Relaxed surfaces of HfMn2O6 (P-31m)

Miller indices refer to the conventional cell with roughly a = 4.9 Å, c = 4.4 Å. A slab's termination, or an adsorbate's site, needn't be the most stable one. Unless it was free, the lattice is the bulk crystal's, which may come from another functional.

A (10-11) slab (4 Hf, 8 Mn and 24 O atoms), relaxed in r2SCAN:
36
Lattice="4.843 0 0 2.4257 6.1738 0 0 0 26.5533" pbc="T T F"
O 6.378 6.001 7.526
O 3.253 2.365 7.811
Mn 2.571 0.752 8.198
O 4.049 5.207 8.308
O 0.88 1.443 8.715
Hf 4.714 3.268 8.775
Mn 2.478 5.899 9.039
O 1.727 4.211 9.475
O 3.322 0.575 9.82
O 3.979 3.209 10.601
O 3.188 5.743 10.863
Mn 2.402 4.076 11.202
O 1.561 2.398 11.478
Hf 2.382 0.485 11.728
O 5.688 4.765 11.972
Mn 4.848 3.102 12.281
O 4.126 1.387 12.573
O 3.267 3.91 12.907
O 1.589 0.391 13.646
O 5.573 2.914 13.98
Mn 4.851 1.199 14.272
O 6.437 5.71 14.581
Hf 2.473 3.816 14.825
O 3.294 1.903 15.075
Mn 2.454 0.226 15.351
O 4.093 4.732 15.69
O 0.877 1.092 15.952
O 1.534 3.726 16.733
O 3.129 0.091 17.078
Mn 4.804 4.576 17.514
Hf 4.985 1.034 17.778
O 3.976 2.858 17.838
O 3.233 5.268 18.246
Mn 2.284 3.549 18.356
O 1.602 1.936 18.742
O 5.746 4.474 19.027

A (0001) slab (6 Hf, 12 Mn and 36 O atoms), relaxed in r2SCAN:
54
Lattice="4.843 0 0 0 8.3806 0 0 0 28.6021" pbc="T T F"
O 1.949 -0.001 8.559
O 3.925 1.685 8.561
O 3.925 6.694 8.561
O 1.503 2.647 8.676
O 4.211 4.189 8.687
O 1.503 5.732 8.675
Hf 0.024 -0.001 8.964
Mn 2.431 1.524 9.658
Mn 0.02 2.9 9.664
Mn 0.02 5.479 9.663
Mn 2.431 6.855 9.657
O 0.797 1.295 10.618
O 0.797 7.084 10.618
O 3.388 8.38 10.583
O 3.233 2.748 10.781
O 0.752 4.189 10.815
O 3.233 5.631 10.781
Hf 2.445 4.189 11.97
Hf 4.837 8.38 12.123
O 1.733 8.38 13.239
O 3.998 1.476 13.267
O 1.569 2.7 13.254
O 4.126 4.189 13.276
O 1.569 5.679 13.254
O 3.998 6.902 13.267
Mn 2.428 1.415 14.301
Mn 0.006 2.816 14.301
Mn 0.006 5.563 14.301
Mn 2.428 6.964 14.301
O 0.858 1.476 15.335
O 3.286 2.7 15.348
O 0.73 4.189 15.326
O 3.286 5.679 15.348
O 0.858 6.902 15.335
O 3.122 8.38 15.363
Hf 0.018 8.38 16.479
Hf 2.41 4.189 16.632
O 1.623 2.748 17.821
O 4.103 4.189 17.787
O 1.623 5.631 17.821
O 4.058 1.295 17.984
O 4.058 7.084 17.984
O 1.468 8.38 18.019
Mn 2.424 1.524 18.945
Mn 4.835 2.9 18.939
Mn 4.836 5.479 18.939
Mn 2.424 6.855 18.945
Hf 4.832 -0.001 19.638
O 3.353 2.647 19.927
O 0.645 4.189 19.915
O 3.353 5.732 19.927
O 2.907 -0.001 20.043
O 0.93 1.685 20.041
O 0.931 6.694 20.041

A (10-12) slab (12 Hf, 24 Mn and 72 O atoms), relaxed in r2SCAN:
108
Lattice="9.5304 0 0 0.0047 9.6793 0 0 0 26.7921" pbc="T T F"
O 2.755 0.439 7.38
O 2.757 5.278 7.38
O 8.887 4.647 7.593
O 8.889 9.487 7.593
Mn 1.132 0.185 8.001
Mn 1.134 5.025 8.001
O 4.491 3.346 8.14
O 4.494 8.185 8.14
O 5.471 0.901 8.548
O 5.473 5.741 8.548
O 0.745 1.691 8.725
Hf 7.308 4.823 8.699
O 0.747 6.53 8.725
Hf 7.31 9.663 8.699
Mn 3.78 4.826 8.855
Mn 3.783 9.665 8.855
O 2.02 4.143 9.323
O 2.023 8.982 9.323
O 6.88 3.034 9.41
O 6.882 7.874 9.41
Mn 5.027 2.451 9.587
Mn 5.029 7.291 9.587
O 3.391 1.619 9.869
O 3.393 6.458 9.869
O 8.104 0.848 10.262
O 8.106 5.688 10.262
Hf 1.559 2.404 10.403
Hf 1.562 7.243 10.403
O 4.553 4.029 10.499
O 4.555 8.868 10.499
O 9.171 3.301 10.811
O 9.174 8.14 10.811
Mn 7.523 2.419 11.132
Mn 7.525 7.259 11.132
O 5.805 1.677 11.248
O 5.808 6.516 11.248
O 0.93 0.736 11.532
O 0.932 5.576 11.532
Mn 8.767 4.837 11.815
Mn 8.769 9.677 11.815
O 7.076 3.99 12.007
O 7.078 8.83 12.007
O 2.251 3.294 12.196
O 2.253 8.134 12.196
Hf 5.166 0.022 12.285
Hf 5.168 4.862 12.285
O 3.325 0.868 12.743
O 8.199 1.597 12.66
O 3.328 5.707 12.743
O 8.201 6.437 12.66
Mn 1.689 0 13.08
Mn 1.691 4.84 13.08
O 4.644 3.151 13.437
O 9.494 4.122 13.356
O 4.646 7.991 13.437
O 9.496 8.962 13.356
Mn 2.916 2.434 13.712
Mn 2.918 7.274 13.712
O 1.279 1.566 14.049
O 1.282 6.406 14.049
O 5.936 0.837 14.133
O 5.939 5.677 14.132
Hf 8.969 2.412 14.507
Hf 8.971 7.252 14.507
O 2.356 3.98 14.596
O 2.358 8.819 14.596
O 7.062 3.283 14.785
O 7.064 8.123 14.785
Mn 5.371 2.437 14.977
Mn 5.373 7.276 14.977
O 3.674 1.698 15.26
O 3.677 6.538 15.26
O 8.33 0.757 15.544
O 8.332 5.597 15.544
Mn 6.612 0.015 15.66
Mn 6.614 4.854 15.66
O 4.966 3.973 15.981
O 4.968 8.813 15.981
O 0.054 3.245 16.293
O 0.057 8.085 16.293
Hf 3.045 0.03 16.389
Hf 3.047 4.87 16.389
O 6.031 1.586 16.53
O 6.033 6.425 16.53
O 1.213 0.815 16.923
O 1.216 5.655 16.923
Mn 9.11 4.822 17.205
Mn 9.112 9.662 17.205
O 7.257 4.239 17.382
O 7.26 9.079 17.382
O 2.586 3.131 17.469
O 2.589 7.971 17.469
Mn 0.826 2.448 17.937
Mn 0.829 7.287 17.937
O 3.86 0.743 18.067
Hf 6.829 2.45 18.093
O 3.862 5.583 18.067
Hf 6.832 7.29 18.093
O 8.664 1.533 18.244
O 8.666 6.372 18.244
O 0.115 3.928 18.652
O 0.118 8.768 18.652
Mn 3.472 2.249 18.791
Mn 3.475 7.088 18.791
O 5.251 2.627 19.199
O 5.253 7.466 19.2
O 1.85 1.995 19.413
O 1.852 6.835 19.413

A (11-22) slab (14 Hf, 28 Mn and 84 O atoms), relaxed in r2SCAN:
126
Lattice="8.3806 0 0 0 13.2745 0 0 0 25.4488" pbc="T T F"
O 4.19 0.317 7.35
O 4.19 6.954 7.35
O 4.19 2.964 7.545
O 4.19 9.601 7.545
O 1.627 0.235 7.612
O 6.754 0.235 7.612
O 1.627 6.872 7.612
O 6.754 6.872 7.612
Mn 2.754 1.599 7.829
Mn 5.627 1.599 7.829
Mn 2.754 8.236 7.829
Mn 5.627 8.236 7.829
O 1.511 2.842 7.952
O 6.87 2.842 7.952
Hf 4.19 4.986 8
O 1.511 9.479 7.952
O 6.87 9.479 7.952
Hf 4.19 11.623 8
O 0 5.222 9.052
O 0 11.859 9.052
Hf 0 3.126 9.229
O 2.718 5.077 9.243
O 5.663 5.077 9.243
Hf 0 9.763 9.229
O 2.718 11.714 9.243
O 5.663 11.714 9.243
Mn 1.373 6.452 9.354
Mn 7.008 6.452 9.354
Mn 1.373 13.089 9.354
Mn 7.008 13.089 9.354
O 0 1.032 9.626
O 2.768 1.13 9.578
O 5.613 1.13 9.578
O 0 7.669 9.626
O 2.768 7.768 9.578
O 5.613 7.768 9.578
O 4.19 3.407 10.786
O 4.19 10.044 10.786
O 1.458 3.332 10.897
O 6.923 3.332 10.897
O 1.458 9.969 10.897
O 6.923 9.969 10.897
Hf 4.19 1.322 11.127
Mn 2.764 4.639 11.094
Mn 5.616 4.639 11.094
Hf 4.19 7.96 11.127
Mn 2.764 11.276 11.094
Mn 5.616 11.276 11.094
O 1.462 5.978 11.235
O 6.919 5.978 11.235
O 1.462 12.615 11.235
O 6.919 12.615 11.235
O 4.19 5.882 11.327
O 4.19 12.519 11.327
O 0 1.641 12.447
O 0 8.278 12.447
O 2.71 1.558 12.547
O 5.671 1.558 12.547
O 2.71 8.195 12.547
O 5.671 8.195 12.547
Mn 1.365 2.882 12.724
Mn 7.015 2.882 12.724
Hf 0 6.201 12.724
Mn 1.365 9.519 12.724
Mn 7.015 9.519 12.724
Hf 0 12.838 12.724
O 2.71 4.206 12.902
O 5.671 4.206 12.902
O 2.71 10.844 12.902
O 5.671 10.844 12.902
O 0 4.123 13.002
O 0 10.76 13.002
O 4.19 6.519 14.122
O 4.19 13.157 14.122
O 1.462 6.423 14.214
O 6.919 6.423 14.214
O 1.462 13.061 14.214
O 6.919 13.061 14.214
Hf 4.19 4.442 14.321
Hf 4.19 11.079 14.321
Mn 2.764 1.125 14.355
Mn 5.616 1.125 14.355
Mn 2.764 7.763 14.355
Mn 5.616 7.763 14.355
O 1.458 2.432 14.552
O 6.923 2.432 14.552
O 1.458 9.07 14.552
O 6.923 9.07 14.552
O 4.19 2.358 14.663
O 4.19 8.995 14.663
O 0 4.732 15.823
O 0 11.369 15.823
O 2.768 4.634 15.871
O 5.613 4.634 15.871
O 2.768 11.271 15.871
O 5.613 11.271 15.871
Mn 1.373 5.949 16.095
Mn 7.008 5.949 16.095
Mn 1.373 12.586 16.095
Mn 7.008 12.586 16.095
O 2.718 0.687 16.206
O 5.663 0.687 16.206
Hf 0 2.638 16.22
O 2.718 7.324 16.206
O 5.663 7.324 16.206
Hf 0 9.275 16.22
O 0 0.543 16.397
O 0 7.18 16.397
Hf 4.19 0.779 17.449
Hf 4.19 7.416 17.449
O 1.511 2.922 17.497
O 6.87 2.922 17.497
O 1.511 9.56 17.497
O 6.87 9.56 17.497
Mn 2.754 4.165 17.62
Mn 5.627 4.165 17.62
Mn 2.754 10.802 17.62
Mn 5.627 10.802 17.62
O 1.627 5.529 17.836
O 6.754 5.529 17.836
O 1.627 12.166 17.836
O 6.754 12.166 17.836
O 4.19 2.8 17.904
O 4.19 9.437 17.904
O 4.19 5.448 18.099
O 4.19 12.085 18.099
